Relaxed structures from a DFT study of an adlayer of CHC on Si-terminated IrSi(011) (axes b < a < c)

They can include metastable forms and reference structures, such as a clean host or a free molecule. Learned potentials proposed many of the starting structures, and made any amorphous part.

A slab (C16H8Ir48Si48), relaxed in rev-vdW-DF2 with the first 48 atoms held:
120
Lattice="13.176 0 0 -5.5698 11.9409 0 0 0 25" pbc="T T F"
Si 6.923 2.416 6
Si -0.296 2.818 6
Si 2.237 5.401 6
Si 8.194 5.803 6
Si -2.449 8.386 6
Si 3.507 8.788 6
Si 6.04 11.371 6
Si -1.179 11.774 6
Ir 0.398 0.6 6.788
Ir 4.62 2.107 6.788
Ir 8.888 3.585 6.788
Ir -0.066 5.092 6.788
Ir 4.201 6.571 6.788
Ir 8.423 8.078 6.788
Ir -0.485 9.556 6.788
Ir 3.737 11.063 6.788
Ir 6.696 0.194 7.05
Ir 10.963 1.672 7.05
Ir 2.009 3.179 7.05
Ir 6.277 4.657 7.05
Ir -2.677 6.164 7.05
Ir 1.59 7.643 7.05
Ir 5.812 9.15 7.05
Ir -3.096 10.628 7.05
Si 2.703 0.961 7.837
Si 8.66 1.364 7.837
Si 11.193 3.947 7.837
Si 3.973 4.349 7.837
Si 6.506 6.932 7.837
Si -0.713 7.334 7.837
Si 1.82 9.917 7.837
Si 7.777 10.319 7.837
Si 12.434 0.724 8.916
Si 5.215 1.126 8.916
Si 7.747 3.709 8.916
Si 0.528 4.111 8.916
Si 3.061 6.694 8.916
Si 9.018 7.096 8.916
Si -1.625 9.68 8.916
Si 4.331 10.082 8.916
Ir 10.131 0.415 9.704
Ir 1.222 1.894 9.704
Ir 5.444 3.401 9.704
Ir 9.712 4.879 9.704
Ir 0.758 6.386 9.704
Ir 5.025 7.864 9.704
Ir -3.929 9.371 9.704
Ir 0.339 10.849 9.704
Ir 7.529 1.506 9.927
Ir 11.787 2.968 9.906
Ir 2.833 4.494 9.909
Ir 6.637 10.455 9.921
Ir -2.264 11.927 9.914
Ir 7.126 5.986 10.01
Ir -1.815 7.494 10.001
Ir 2.447 8.951 10.018
Si 3.464 2.299 10.666
Si 7.295 8.279 10.713
Si 0.185 8.595 10.722
Si 2.68 11.252 10.712
Si 9.5 2.609 10.846
Si -1.171 5.218 10.777
Si 4.764 5.637 10.772
Si -4.616 11.636 10.767
Si 5.88 2.365 11.774
Si 8.646 4.962 11.85
Si 1.359 5.369 11.806
Si -3.332 8.324 11.828
Si -0.871 10.873 11.791
Si 5.249 11.416 11.803
Si 0.082 2.016 11.884
Si 3.947 8.071 11.884
Ir -3.19 10.683 12.436
Ir 6.721 0.181 12.46
Ir 2.156 3.129 12.54
Ir 6.284 4.604 12.471
Ir 4.025 1.104 12.602
Ir 10.919 1.768 12.593
Ir -2.566 6.102 12.618
Ir 6.004 9.153 12.607
Ir 7.941 7.138 12.718
Ir 1.637 7.778 12.682
Ir -1.114 8.657 12.783
Ir 3.338 10.283 12.758
Ir -0.518 4.183 12.928
Ir 7.415 11.765 13.14
Ir 8.361 2.885 13.189
Ir 3.626 5.746 13.192
Si 5.64 6.774 13.523
Si 1.811 0.902 13.613
Si -0.357 6.477 13.573
Si 8.305 9.59 13.577
Si 1.109 9.975 13.625
Si 10.306 4.056 13.794
C 7.378 0.942 14.009
Si 9.744 0.254 14.053
C 3.459 2.572 14.104
Si 4.659 3.949 14.245
C 6.875 3.748 14.268
C 2.28 6.399 14.311
C 6.624 8.014 14.332
C -0.84 9.425 14.52
C 1.114 6.92 14.739
C 6.399 11.701 14.748
C 3.08 1.426 14.83
C -1.031 3.696 14.78
C 7.954 8.227 14.758
C 8.35 1.289 14.871
C 0.084 10.025 15.226
C 6.097 3.693 15.365
C 5.333 11.644 15.484
C 11.139 3.744 15.582
H 1 7.582 15.604
H 8.447 7.732 15.596
H 3.557 1.045 15.739
H 8.286 1.646 15.899
H 0.189 10.476 16.209
H 6.285 3.191 16.317
H 5.079 11.234 16.458
H 10.754 3.566 16.577

A slab (C16H8Ir48Si48), relaxed in rev-vdW-DF2 with the first 48 atoms held:
120
Lattice="13.176 0 0 -5.5698 11.9409 0 0 0 25" pbc="T T F"
Si 6.923 2.416 6
Si -0.296 2.818 6
Si 2.237 5.401 6
Si 8.194 5.803 6
Si -2.449 8.386 6
Si 3.507 8.788 6
Si 6.04 11.371 6
Si -1.179 11.774 6
Ir 0.398 0.6 6.788
Ir 4.62 2.107 6.788
Ir 8.888 3.585 6.788
Ir -0.066 5.092 6.788
Ir 4.201 6.571 6.788
Ir 8.423 8.078 6.788
Ir -0.485 9.556 6.788
Ir 3.737 11.063 6.788
Ir 6.696 0.194 7.05
Ir 10.963 1.672 7.05
Ir 2.009 3.179 7.05
Ir 6.277 4.657 7.05
Ir -2.677 6.164 7.05
Ir 1.59 7.643 7.05
Ir 5.812 9.15 7.05
Ir -3.096 10.628 7.05
Si 2.703 0.961 7.837
Si 8.66 1.364 7.837
Si 11.193 3.947 7.837
Si 3.973 4.349 7.837
Si 6.506 6.932 7.837
Si -0.713 7.334 7.837
Si 1.82 9.917 7.837
Si 7.777 10.319 7.837
Si 12.434 0.724 8.916
Si 5.215 1.126 8.916
Si 7.747 3.709 8.916
Si 0.528 4.111 8.916
Si 3.061 6.694 8.916
Si 9.018 7.096 8.916
Si -1.625 9.68 8.916
Si 4.331 10.082 8.916
Ir 10.131 0.415 9.704
Ir 1.222 1.894 9.704
Ir 5.444 3.401 9.704
Ir 9.712 4.879 9.704
Ir 0.758 6.386 9.704
Ir 5.025 7.864 9.704
Ir -3.929 9.371 9.704
Ir 0.339 10.849 9.704
Ir 7.539 1.516 9.931
Ir 2.824 4.486 9.934
Ir 6.644 10.466 9.926
Ir -2.254 11.933 9.92
Ir -1.382 2.974 9.961
Ir 7.124 5.988 9.979
Ir -1.826 7.47 9.961
Ir 2.428 8.951 9.985
Si 3.475 2.31 10.68
Si 7.323 8.271 10.692
Si 0.142 8.622 10.724
Si 2.595 11.258 10.746
Si 9.497 2.662 10.777
Si -1.179 5.24 10.826
Si 4.761 5.638 10.778
Si -4.61 11.637 10.773
Si 6.038 2.4 11.829
Si 8.666 5.044 11.822
Si 1.349 5.405 11.832
Si -3.317 8.345 11.824
Si -0.696 10.982 11.832
Si 5.21 11.392 11.8
Si 0.133 2.178 11.864
Si 3.905 8.059 11.88
Ir 6.306 4.681 12.437
Ir -3.072 10.645 12.381
Ir 5.925 9.157 12.46
Ir 6.824 0.274 12.606
Ir 4.116 1.199 12.597
Ir 11 1.742 12.576
Ir 2.161 3.248 12.63
Ir 1.584 7.804 12.634
Ir -2.572 6.204 12.658
Ir 7.953 7.203 12.716
Ir 3.275 10.266 12.737
Ir -1.049 8.815 12.898
Ir 8.402 2.87 13.025
Ir -0.544 4.292 13.013
Ir 3.637 5.803 13.231
Ir 7.516 11.714 13.189
Si 1.888 0.943 13.538
Si 9.011 0.569 13.6
Si -0.365 6.616 13.644
Si 5.673 6.811 13.559
Si 0.983 10.036 13.652
Si 10.219 4.181 13.828
C 3.681 2.553 14.085
C 6.987 3.684 14.217
C 6.588 8.223 14.164
C -2.278 9.807 14.167
C 11.716 0.41 14.271
Si 4.792 4.011 14.252
Si -4.447 10.026 14.319
C 2.314 6.457 14.359
C 7.915 8.38 14.627
C 10.555 0.939 14.696
C 2.423 2.277 14.692
C 1.164 7.016 14.766
C -1.116 3.882 14.855
C 6.249 3.707 15.338
C -2.887 9.96 15.345
H 10.499 1.653 15.525
H 8.283 7.763 15.459
C 0.952 10.142 15.481
H 2.009 2.765 15.579
C 11.015 3.972 15.618
H 1.085 7.735 15.591
H 6.435 3.186 16.279
H -2.598 9.567 16.323
H 10.639 3.925 16.632
C 0.936 10.231 16.698
H 0.926 10.327 17.766

A slab (C20H10Ir48Si48), relaxed in rev-vdW-DF2 with the first 48 atoms held:
126
Lattice="13.176 0 0 -5.5698 11.9409 0 0 0 25" pbc="T T F"
Si 6.923 2.416 6
Si -0.296 2.818 6
Si 2.237 5.401 6
Si 8.194 5.803 6
Si -2.449 8.386 6
Si 3.507 8.788 6
Si 6.04 11.371 6
Si -1.179 11.774 6
Ir 0.398 0.6 6.788
Ir 4.62 2.107 6.788
Ir 8.888 3.585 6.788
Ir -0.066 5.092 6.788
Ir 4.201 6.571 6.788
Ir 8.423 8.078 6.788
Ir -0.485 9.556 6.788
Ir 3.737 11.063 6.788
Ir 6.696 0.194 7.05
Ir 10.963 1.672 7.05
Ir 2.009 3.179 7.05
Ir 6.277 4.657 7.05
Ir -2.677 6.164 7.05
Ir 1.59 7.643 7.05
Ir 5.812 9.15 7.05
Ir -3.096 10.628 7.05
Si 2.703 0.961 7.837
Si 8.66 1.364 7.837
Si 11.193 3.947 7.837
Si 3.973 4.349 7.837
Si 6.506 6.932 7.837
Si -0.713 7.334 7.837
Si 1.82 9.917 7.837
Si 7.777 10.319 7.837
Si 12.434 0.724 8.916
Si 5.215 1.126 8.916
Si 7.747 3.709 8.916
Si 0.528 4.111 8.916
Si 3.061 6.694 8.916
Si 9.018 7.096 8.916
Si -1.625 9.68 8.916
Si 4.331 10.082 8.916
Ir 10.131 0.415 9.704
Ir 1.222 1.894 9.704
Ir 5.444 3.401 9.704
Ir 9.712 4.879 9.704
Ir 0.758 6.386 9.704
Ir 5.025 7.864 9.704
Ir -3.929 9.371 9.704
Ir 0.339 10.849 9.704
Ir 7.511 1.486 9.896
Ir 2.82 4.456 9.927
Ir 7.096 5.927 9.881
Ir -1.864 7.453 9.897
Ir 2.427 8.944 9.949
Ir -2.266 11.903 9.87
Ir -1.384 2.967 9.957
Ir 6.638 10.462 10.013
Si 3.522 2.244 10.656
Si -1.152 5.248 10.672
Si 4.821 5.613 10.702
Si 7.305 8.21 10.682
Si 0.118 8.599 10.745
Si 2.634 11.218 10.687
Si -4.53 11.605 10.672
Si 9.486 2.633 10.757
Si 0.039 1.96 11.829
Si 6.023 2.429 11.845
Si 1.354 5.412 11.773
Si -3.351 8.37 11.844
Si 5.095 11.351 11.803
Si 8.46 4.862 11.866
Si 3.873 7.947 11.876
Si -0.919 10.822 11.856
Ir 6.638 0.081 12.402
Ir -2.694 6.018 12.412
Ir 6.181 4.742 12.501
Ir -3.214 10.72 12.452
Ir 4.092 1.225 12.646
Ir 10.927 1.729 12.576
Ir 1.555 7.695 12.557
Ir 1.992 3.122 12.651
Ir 3.574 5.692 12.676
Ir 7.882 7.17 12.653
Ir 5.789 9.108 12.704
Ir 3.21 10.134 12.736
Ir 7.323 11.604 12.744
Ir 8.303 2.679 12.794
Ir -0.517 4.233 12.804
Ir -1.068 8.648 12.774
Si 1.916 0.869 13.625
Si 4.367 3.482 13.576
Si 10.279 3.864 13.616
Si 5.576 6.822 13.629
Si 8.209 9.402 13.578
Si 0.881 9.829 13.61
C 7.312 0.925 13.931
C -2.022 6.884 13.93
C 1.084 4.122 14.128
Si 0.356 6.355 14.086
Si 9.679 0.615 14.181
C 0.042 0.315 14.52
C 5.261 9.89 14.539
C 4.228 10.743 14.455
C -1.143 7.325 14.819
C 8.1 1.409 14.884
C 1.214 5.034 15.102
C 0.938 0.872 15.274
C 4.475 3.292 15.391
C 10.18 4.075 15.429
C 5.397 6.874 15.445
C 8.477 9.214 15.375
H 5.833 9.647 15.443
C 0.762 10.043 15.422
H -1.237 7.837 15.777
H 7.895 1.864 15.853
H 1.96 5.066 15.902
H 1.101 1.274 16.267
C 4.565 3.105 16.593
C 10.129 4.211 16.639
C 8.692 9 16.556
C 0.681 10.165 16.632
C 5.257 6.903 16.656
H 4.652 2.951 17.65
H 8.875 8.813 17.594
H 10.085 4.339 17.702
H 5.134 6.922 17.719
H 0.622 10.281 17.695

A slab (C20H10Ir48Si48), relaxed in rev-vdW-DF2 with the first 48 atoms held:
126
Lattice="13.176 0 0 -5.5698 11.9409 0 0 0 25" pbc="T T F"
Si 6.923 2.416 6
Si -0.296 2.818 6
Si 2.237 5.401 6
Si 8.194 5.803 6
Si -2.449 8.386 6
Si 3.507 8.788 6
Si 6.04 11.371 6
Si -1.179 11.774 6
Ir 0.398 0.6 6.788
Ir 4.62 2.107 6.788
Ir 8.888 3.585 6.788
Ir -0.066 5.092 6.788
Ir 4.201 6.571 6.788
Ir 8.423 8.078 6.788
Ir -0.485 9.556 6.788
Ir 3.737 11.063 6.788
Ir 6.696 0.194 7.05
Ir 10.963 1.672 7.05
Ir 2.009 3.179 7.05
Ir 6.277 4.657 7.05
Ir -2.677 6.164 7.05
Ir 1.59 7.643 7.05
Ir 5.812 9.15 7.05
Ir -3.096 10.628 7.05
Si 2.703 0.961 7.837
Si 8.66 1.364 7.837
Si 11.193 3.947 7.837
Si 3.973 4.349 7.837
Si 6.506 6.932 7.837
Si -0.713 7.334 7.837
Si 1.82 9.917 7.837
Si 7.777 10.319 7.837
Si 12.434 0.724 8.916
Si 5.215 1.126 8.916
Si 7.747 3.709 8.916
Si 0.528 4.111 8.916
Si 3.061 6.694 8.916
Si 9.018 7.096 8.916
Si -1.625 9.68 8.916
Si 4.331 10.082 8.916
Ir 10.131 0.415 9.704
Ir 1.222 1.894 9.704
Ir 5.444 3.401 9.704
Ir 9.712 4.879 9.704
Ir 0.758 6.386 9.704
Ir 5.025 7.864 9.704
Ir -3.929 9.371 9.704
Ir 0.339 10.849 9.704
Ir 7.51 1.482 9.891
Ir 2.82 4.46 9.934
Ir 7.096 5.926 9.874
Ir -1.865 7.455 9.89
Ir -2.265 11.903 9.869
Ir -1.38 2.968 9.966
Ir 2.426 8.94 9.968
Ir 6.639 10.46 10.011
Si 3.518 2.244 10.666
Si 9.48 2.636 10.746
Si -1.165 5.256 10.679
Si 4.817 5.618 10.691
Si 7.304 8.209 10.679
Si 0.112 8.599 10.746
Si 2.636 11.219 10.684
Si -4.527 11.602 10.674
Si 0.045 1.951 11.838
Si 6.036 2.426 11.83
Si 1.322 5.396 11.802
Si -3.361 8.382 11.842
Si 5.103 11.337 11.801
Si 8.466 4.863 11.86
Si 3.885 7.94 11.877
Si -0.911 10.827 11.85
Ir 6.649 0.085 12.398
Ir -2.722 6.054 12.396
Ir 6.188 4.748 12.473
Ir -3.201 10.718 12.457
Ir 4.11 1.217 12.648
Ir 10.908 1.699 12.551
Ir 2.001 3.134 12.623
Ir 1.567 7.692 12.569
Ir -0.583 4.137 12.695
Ir 3.574 5.684 12.675
Ir 7.87 7.18 12.655
Ir 5.787 9.107 12.714
Ir 3.213 10.131 12.73
Ir 7.335 11.598 12.746
Ir 8.309 2.68 12.788
Ir -1.07 8.647 12.781
Si 4.413 3.477 13.543
Si 1.929 0.879 13.615
Si 10.28 3.872 13.598
Si 5.574 6.812 13.628
Si 8.21 9.403 13.586
Si 0.882 9.852 13.595
C 7.319 0.936 13.926
C -2.035 6.902 13.917
Si 9.679 0.609 14.177
Si 0.361 6.621 14.203
C 0.459 4.787 14.375
C 0.059 0.305 14.522
C 1.543 3.994 14.452
C 5.251 9.882 14.548
C 4.221 10.738 14.456
C 8.106 1.412 14.882
C -1.248 7.384 14.873
C 0.963 0.862 15.269
H 2.175 3.848 15.337
C 4.578 3.257 15.353
C 10.171 4.071 15.412
C 5.407 6.851 15.445
C 8.48 9.221 15.384
C 0.761 10.057 15.409
H 5.82 9.638 15.453
H -1.474 7.838 15.839
H 7.902 1.867 15.852
H 1.126 1.23 16.275
C 4.725 3.041 16.545
C 10.096 4.193 16.623
C 8.688 9.024 16.569
C 0.678 10.182 16.618
C 5.281 6.862 16.657
H 4.864 2.865 17.592
H 8.865 8.852 17.611
H 10.034 4.309 17.686
H 5.168 6.863 17.722
H 0.617 10.298 17.681

A slab (C20H10Ir48Si48), relaxed in rev-vdW-DF2 with the first 48 atoms held:
126
Lattice="13.176 0 0 -5.5698 11.9409 0 0 0 25" pbc="T T F"
Si 6.923 2.416 6
Si -0.296 2.818 6
Si 2.237 5.401 6
Si 8.194 5.803 6
Si -2.449 8.386 6
Si 3.507 8.788 6
Si 6.04 11.371 6
Si -1.179 11.774 6
Ir 0.398 0.6 6.788
Ir 4.62 2.107 6.788
Ir 8.888 3.585 6.788
Ir -0.066 5.092 6.788
Ir 4.201 6.571 6.788
Ir 8.423 8.078 6.788
Ir -0.485 9.556 6.788
Ir 3.737 11.063 6.788
Ir 6.696 0.194 7.05
Ir 10.963 1.672 7.05
Ir 2.009 3.179 7.05
Ir 6.277 4.657 7.05
Ir -2.677 6.164 7.05
Ir 1.59 7.643 7.05
Ir 5.812 9.15 7.05
Ir -3.096 10.628 7.05
Si 2.703 0.961 7.837
Si 8.66 1.364 7.837
Si 11.193 3.947 7.837
Si 3.973 4.349 7.837
Si 6.506 6.932 7.837
Si -0.713 7.334 7.837
Si 1.82 9.917 7.837
Si 7.777 10.319 7.837
Si 12.434 0.724 8.916
Si 5.215 1.126 8.916
Si 7.747 3.709 8.916
Si 0.528 4.111 8.916
Si 3.061 6.694 8.916
Si 9.018 7.096 8.916
Si -1.625 9.68 8.916
Si 4.331 10.082 8.916
Ir 10.131 0.415 9.704
Ir 1.222 1.894 9.704
Ir 5.444 3.401 9.704
Ir 9.712 4.879 9.704
Ir 0.758 6.386 9.704
Ir 5.025 7.864 9.704
Ir -3.929 9.371 9.704
Ir 0.339 10.849 9.704
Ir 7.511 1.482 9.89
Ir 2.82 4.46 9.934
Ir 7.096 5.926 9.874
Ir -1.865 7.455 9.89
Ir -2.265 11.903 9.87
Ir -1.38 2.968 9.966
Ir 2.426 8.94 9.968
Ir 6.639 10.46 10.011
Si 3.518 2.244 10.666
Si 9.48 2.636 10.746
Si -1.165 5.256 10.679
Si 4.818 5.618 10.691
Si 7.304 8.209 10.679
Si 0.111 8.599 10.746
Si 2.636 11.219 10.684
Si -4.527 11.602 10.674
Si 0.045 1.951 11.838
Si 6.036 2.426 11.83
Si 1.322 5.396 11.802
Si -3.362 8.382 11.842
Si 5.102 11.337 11.801
Si 8.466 4.863 11.861
Si 3.884 7.939 11.877
Si -0.911 10.827 11.85
Ir 6.649 0.085 12.398
Ir -2.723 6.054 12.396
Ir 6.188 4.748 12.474
Ir -3.201 10.717 12.457
Ir 4.11 1.217 12.647
Ir 10.907 1.699 12.551
Ir 2 3.134 12.623
Ir 1.567 7.692 12.569
Ir -0.584 4.137 12.695
Ir 3.573 5.683 12.674
Ir 7.87 7.18 12.655
Ir 5.786 9.108 12.712
Ir 3.213 10.131 12.729
Ir 7.335 11.598 12.746
Ir 8.308 2.68 12.789
Ir -1.07 8.647 12.782
Si 4.413 3.477 13.543
Si 1.929 0.878 13.614
Si 10.28 3.873 13.598
Si 5.573 6.813 13.628
Si 8.21 9.403 13.586
Si 0.882 9.852 13.595
C 7.319 0.936 13.925
C -2.036 6.902 13.917
Si 9.68 0.609 14.177
Si 0.36 6.622 14.203
C 0.459 4.787 14.374
C 0.059 0.305 14.522
C 1.543 3.995 14.451
C 5.251 9.883 14.546
C 4.221 10.739 14.455
C 8.106 1.412 14.883
C -1.249 7.385 14.874
C 0.963 0.862 15.269
H 2.174 3.849 15.337
C 4.576 3.257 15.354
C 10.172 4.072 15.413
C 5.392 6.854 15.443
C 8.474 9.217 15.384
C 0.766 10.055 15.409
H 5.819 9.638 15.452
H -1.476 7.838 15.84
H 7.9 1.866 15.853
H 1.126 1.23 16.274
C 4.721 3.044 16.546
C 10.099 4.198 16.623
C 8.671 9.013 16.57
C 0.692 10.179 16.619
C 5.242 6.871 16.652
H 4.856 2.87 17.594
H 8.838 8.836 17.613
H 10.04 4.317 17.685
H 5.111 6.877 17.715
H 0.639 10.293 17.683

A slab (C24H12Ir48Si48), relaxed in rev-vdW-DF2 with the first 48 atoms held:
132
Lattice="13.176 0 0 -5.5698 11.9409 0 0 0 25" pbc="T T F"
Si 6.923 2.416 6
Si -0.296 2.818 6
Si 2.237 5.401 6
Si 8.194 5.803 6
Si -2.449 8.386 6
Si 3.507 8.788 6
Si 6.04 11.371 6
Si -1.179 11.774 6
Ir 0.398 0.6 6.788
Ir 4.62 2.107 6.788
Ir 8.888 3.585 6.788
Ir -0.066 5.092 6.788
Ir 4.201 6.571 6.788
Ir 8.423 8.078 6.788
Ir -0.485 9.556 6.788
Ir 3.737 11.063 6.788
Ir 6.696 0.194 7.05
Ir 10.963 1.672 7.05
Ir 2.009 3.179 7.05
Ir 6.277 4.657 7.05
Ir -2.677 6.164 7.05
Ir 1.59 7.643 7.05
Ir 5.812 9.15 7.05
Ir -3.096 10.628 7.05
Si 2.703 0.961 7.837
Si 8.66 1.364 7.837
Si 11.193 3.947 7.837
Si 3.973 4.349 7.837
Si 6.506 6.932 7.837
Si -0.713 7.334 7.837
Si 1.82 9.917 7.837
Si 7.777 10.319 7.837
Si 12.434 0.724 8.916
Si 5.215 1.126 8.916
Si 7.747 3.709 8.916
Si 0.528 4.111 8.916
Si 3.061 6.694 8.916
Si 9.018 7.096 8.916
Si -1.625 9.68 8.916
Si 4.331 10.082 8.916
Ir 10.131 0.415 9.704
Ir 1.222 1.894 9.704
Ir 5.444 3.401 9.704
Ir 9.712 4.879 9.704
Ir 0.758 6.386 9.704
Ir 5.025 7.864 9.704
Ir -3.929 9.371 9.704
Ir 0.339 10.849 9.704
Ir 7.496 1.473 9.889
Ir 7.097 5.921 9.875
Ir -1.867 7.437 9.889
Ir -2.279 11.903 9.898
Ir 11.771 2.929 9.985
Ir 2.828 4.471 10.034
Ir 2.414 8.931 10.003
Ir 6.638 10.442 9.983
Si 3.523 2.237 10.731
Si 9.459 2.629 10.723
Si -1.171 5.244 10.681
Si 4.828 5.636 10.665
Si 7.291 8.204 10.672
Si 0.101 8.604 10.699
Si 2.64 11.234 10.666
Si -4.561 11.629 10.655
Si 0.121 2.011 11.791
Si 5.954 2.359 11.845
Si 1.264 5.351 11.832
Si 3.893 7.957 11.836
Si -3.368 8.268 11.781
Si -0.89 10.822 11.784
Si 5.148 11.335 11.788
Si 8.439 4.824 11.867
Ir 6.639 0.065 12.406
Ir 6.134 4.681 12.425
Ir -2.734 6.028 12.411
Ir -3.216 10.545 12.413
Ir 7.852 7.129 12.635
Ir -0.65 4.092 12.665
Ir 1.566 7.586 12.69
Ir -1.02 8.625 12.748
Ir 5.819 9.134 12.715
Ir 3.2 10.129 12.699
Ir 4.039 1.265 12.773
Ir 10.964 1.583 12.821
Ir 8.344 2.638 12.777
Ir 1.985 3.169 12.835
Ir 3.588 5.743 12.806
Ir 7.465 11.71 12.783
Si 10.241 3.865 13.634
Si 5.644 6.785 13.65
Si 8.151 9.344 13.568
Si 0.883 9.828 13.586
Si 4.368 3.503 13.66
C -2.003 6.934 13.873
Si 9.378 0.363 14.016
C 7.168 0.881 14.011
C -2.639 11.413 13.975
Si 1.386 1.243 14.099
C 12.298 1.089 14.212
C 2.613 6.774 14.274
C 0.253 4.8 14.375
C 4.179 10.599 14.534
C 1.344 4.04 14.578
Si 0.478 6.632 14.643
C 5.281 9.85 14.582
C 3.01 0.457 14.843
C -1.238 7.463 14.836
C 8.001 1.336 14.924
C -0.093 1.434 15.237
C 10.132 4.079 15.448
C 8.47 9.32 15.369
C 0.73 10.072 15.395
C 4.574 3.362 15.477
H 1.964 4.002 15.483
C 2.132 6.78 15.523
C 5.681 6.822 15.473
H 5.896 9.653 15.469
H -1.581 8.003 15.723
H 3.504 0.662 15.792
H 7.936 1.806 15.904
H -0.339 2.084 16.081
H 2.59 6.353 16.419
C 8.701 9.32 16.566
C 0.61 10.23 16.598
C 4.671 3.244 16.688
C 10.058 4.197 16.659
C 5.756 6.846 16.689
H -4.279 9.317 17.619
H 9.993 4.316 17.721
H 0.527 10.366 17.657
H 4.778 3.171 17.751
H 5.826 6.866 17.758

A slab (C24H12Ir48Si48), relaxed in rev-vdW-DF2 with the first 48 atoms held:
132
Lattice="13.176 0 0 -5.5698 11.9409 0 0 0 25" pbc="T T F"
Si 6.923 2.416 6
Si -0.296 2.818 6
Si 2.237 5.401 6
Si 8.194 5.803 6
Si -2.449 8.386 6
Si 3.507 8.788 6
Si 6.04 11.371 6
Si -1.179 11.774 6
Ir 0.398 0.6 6.788
Ir 4.62 2.107 6.788
Ir 8.888 3.585 6.788
Ir -0.066 5.092 6.788
Ir 4.201 6.571 6.788
Ir 8.423 8.078 6.788
Ir -0.485 9.556 6.788
Ir 3.737 11.063 6.788
Ir 6.696 0.194 7.05
Ir 10.963 1.672 7.05
Ir 2.009 3.179 7.05
Ir 6.277 4.657 7.05
Ir -2.677 6.164 7.05
Ir 1.59 7.643 7.05
Ir 5.812 9.15 7.05
Ir -3.096 10.628 7.05
Si 2.703 0.961 7.837
Si 8.66 1.364 7.837
Si 11.193 3.947 7.837
Si 3.973 4.349 7.837
Si 6.506 6.932 7.837
Si -0.713 7.334 7.837
Si 1.82 9.917 7.837
Si 7.777 10.319 7.837
Si 12.434 0.724 8.916
Si 5.215 1.126 8.916
Si 7.747 3.709 8.916
Si 0.528 4.111 8.916
Si 3.061 6.694 8.916
Si 9.018 7.096 8.916
Si -1.625 9.68 8.916
Si 4.331 10.082 8.916
Ir 10.131 0.415 9.704
Ir 1.222 1.894 9.704
Ir 5.444 3.401 9.704
Ir 9.712 4.879 9.704
Ir 0.758 6.386 9.704
Ir 5.025 7.864 9.704
Ir -3.929 9.371 9.704
Ir 0.339 10.849 9.704
Ir 7.497 1.475 9.889
Ir 7.096 5.921 9.871
Ir -1.867 7.437 9.887
Ir -2.274 11.902 9.895
Ir 11.768 2.931 9.982
Ir 2.829 4.473 10.03
Ir 2.412 8.931 10.005
Ir 6.639 10.446 9.991
Si 3.52 2.236 10.723
Si 9.46 2.627 10.732
Si -1.17 5.242 10.68
Si 4.827 5.636 10.663
Si 7.292 8.205 10.667
Si 0.101 8.598 10.703
Si 2.637 11.236 10.665
Si -4.545 11.62 10.661
Si 0.075 1.978 11.789
Si 5.962 2.369 11.841
Si 1.259 5.361 11.83
Si 3.875 7.95 11.834
Si -3.369 8.278 11.778
Si -0.874 10.81 11.783
Si 5.143 11.344 11.799
Si 8.434 4.834 11.852
Ir 6.632 0.078 12.414
Ir 6.131 4.687 12.424
Ir -2.729 6.042 12.404
Ir -3.171 10.541 12.429
Ir 7.85 7.132 12.627
Ir -0.65 4.093 12.671
Ir 1.569 7.583 12.711
Ir 5.798 9.111 12.705
Ir 3.196 10.138 12.697
Ir 7.409 11.634 12.69
Ir 4.041 1.252 12.758
Ir 10.965 1.613 12.799
Ir 8.322 2.651 12.777
Ir 1.967 3.161 12.785
Ir 3.577 5.727 12.798
Ir -1.002 8.621 12.763
Si 8.143 9.347 13.547
Si 4.363 3.5 13.641
Si 10.211 3.9 13.6
Si 5.636 6.783 13.643
Si 0.892 9.831 13.599
Si 1.606 1.151 13.922
C -1.984 6.936 13.868
Si 9.381 0.375 13.984
C 7.175 0.887 14.018
C -2.613 11.321 14.05
C 2.624 6.753 14.281
C 0.261 4.782 14.381
C -0.082 0.785 14.506
C 4.189 10.62 14.525
C 11.989 1.523 14.607
C 1.332 3.988 14.56
C 5.278 9.852 14.57
Si 0.492 6.611 14.66
C -1.221 7.444 14.846
C 3.064 0.357 14.919
C 8.014 1.342 14.925
C 8.458 9.29 15.349
C 10.089 4.121 15.414
C 0.743 10.077 15.408
H 11.664 2.099 15.483
C 4.568 3.349 15.457
H 1.941 3.903 15.469
C 2.15 6.747 15.533
C 5.676 6.811 15.467
H 5.895 9.649 15.454
H -1.573 7.977 15.734
H 3.507 0.561 15.891
H 7.956 1.797 15.912
H 2.613 6.311 16.422
C 8.689 9.243 16.545
C 9.991 4.254 16.622
C 0.634 10.224 16.613
C 4.678 3.23 16.666
C 5.752 6.827 16.683
H 8.881 9.198 17.598
H 4.795 3.153 17.729
H 9.907 4.39 17.681
H 0.561 10.352 17.674
H 5.822 6.84 17.751
